Relaxed crystal structures

V3S4 (C2/m), relaxed in PBE:
{"group": "I2/m", "cell": {"a": 5.847, "b": 3.241, "c": 11.429, "beta": 92.05}, "sites": [["V", "2a", 0, 0, 0], ["V", "4i", 0.9409, 0, 0.2576], ["S", "4i", 0.3395, 0, 0.3595], ["S", "4i", 0.3391, 0, 0.8898]]}

VS (P-6m2), relaxed in PBE:
{"group": "P-6m2", "cell": {"a": 3.151, "c": 3.08}, "sites": [["V", "1a", 0, 0, 0], ["S", "1d", "1/3", "2/3", 0.5]]}

TiS (P-6m2), relaxed in PBE:
{"group": "P-6m2", "cell": {"a": 3.267, "c": 3.22}, "sites": [["Ti", "1a", 0, 0, 0], ["S", "1d", "1/3", "2/3", 0.5]]}

VS (I41md), relaxed in PBE:
{"group": "I4_1md", "cell": {"a": 3.118, "c": 10.891}, "sites": [["V", "4a", 0, 0, 0], ["S", "4a", 0, 0, 0.4177]]}

V12S7 (P-6), relaxed in PBE:
{"group": "P-6", "cell": {"a": 9.275, "c": 3.193}, "sites": [["V", "3j", 0.5024, 0.3707, 0], ["V", "3k", 0.496, 0.6385, 0.5], ["V", "3j", 0.262, 0.0121, 0], ["V", "3k", 0.8023, 0.992, 0.5], ["S", "3j", 0.2922, 0.4425, 0], ["S", "3k", 0.4578, 0.1641, 0.5], ["S", "1a", 0, 0, 0]]}

VS (P63/mmc), relaxed in PBE:
{"group": "P6_3/mmc", "cell": {"a": 3.159, "c": 12.271}, "sites": [["V", "2a", 0, 0, 0], ["V", "2b", 0, 0, 0.25], ["S", "4f", "1/3", "2/3", 0.125]]}

V7S8 (P-3m1), no spin, relaxed in PBE:
{"group": "P-3m1", "cell": {"a": 6.359, "c": 6.034}, "sites": [["V", "3e", 0.5, 0, 0], ["V", "1b", 0, 0, 0.5], ["V", "3f", 0.5, 0, 0.5], ["S", "6i", 0.1642, 0.8358, 0.247], ["S", "2d", "1/3", "2/3", 0.7498]]}

VS (P63mc), relaxed in PBE:
{"group": "P6_3mc", "cell": {"a": 6.451, "c": 5.998}, "sites": [["V", "2a", 0, 0, 0], ["V", "6c", 0.5229, 0.4771, 0.0004], ["S", "2b", "1/3", "2/3", 0.7873], ["S", "6c", 0.166, 0.834, 0.2408]]}
